Relaxed point defects in Cu2Al2Te3S (C2)

Each is one defect in a periodic cell, named by the atoms that it adds and removes. Nearby atoms may have rearranged, and its site needn't be the most stable one. Unless it was free, the lattice is the bulk crystal's, which may come from another functional.

One S vacancy (Al16Cu16S7Te24), relaxed in r2SCAN:
63
Lattice="5.2344 0 -10.4871 -18.1629 0 10.416 -13.086 11.7 26.2177" pbc="T T T"
Cu 0.718 0 -4.421
S 1.309 1.347 -2.622
Al -0.485 2.664 -1.977
Te -2.551 1.301 -1.115
Cu -11.03 0 -0.894
Te -6.481 1.327 -0.086
Te -10.299 1.305 1.217
Cu -1.808 0.6 1.5
Al -2.946 2.334 3.127
Cu -13.738 0.6 3.672
Te -5.246 1.305 3.956
Cu -7.197 2.94 4.383
Te -2.648 4.166 5.125
Te -9.064 1.327 5.258
Cu -11.004 2.952 6.039
Cu -4.514 5.842 6.064
Te -12.995 1.301 6.287
Te -6.462 4.211 6.518
Al -15.061 2.664 7.149
Al -8.566 5.588 7.254
S -10.39 4.274 7.83
S -3.926 7.182 7.865
Te -14.318 4.211 9.141
Te -7.817 7.155 9.226
Cu -9.776 2.952 9.621
Te -18.132 4.166 10.535
Cu -13.583 2.94 11.276
Cu -7.118 5.81 11.341
Te -9.053 4.165 11.782
Al -17.834 2.334 12.532
Al -11.163 5.562 12.5
S -13.007 4.278 13.073
S -6.543 7.212 13.109
Al -14.851 5.562 13.647
Al -8.343 8.527 13.723
Te -16.961 4.165 14.365
Te -10.462 7.171 14.459
Cu -18.897 5.81 14.806
Cu -12.382 8.852 14.902
Te -14.298 7.193 15.693
Te -7.905 10.165 15.769
Cu -16.219 8.767 16.522
Te -18.197 7.155 16.92
Te -11.583 10.222 17.004
S -15.624 10.101 18.317
Al -17.448 5.588 18.892
Al -10.959 8.53 18.938
Cu -21.501 5.842 20.082
Cu -15.03 8.767 20.112
Te -16.951 7.193 20.94
Cu -18.866 8.852 21.732
Te -20.787 7.171 22.175
Te -14.32 10.081 22.232
Al -22.905 8.527 22.911
Al -16.389 11.446 23.07
S -18.242 10.147 23.56
Al -20.094 11.446 24.051
Te -22.163 10.081 24.889
Al -25.524 8.53 28.183
Al -19.053 11.426 28.209
Al -22.665 11.426 29.399
Te -24.9 10.222 30.117
Te -28.578 10.165 31.352
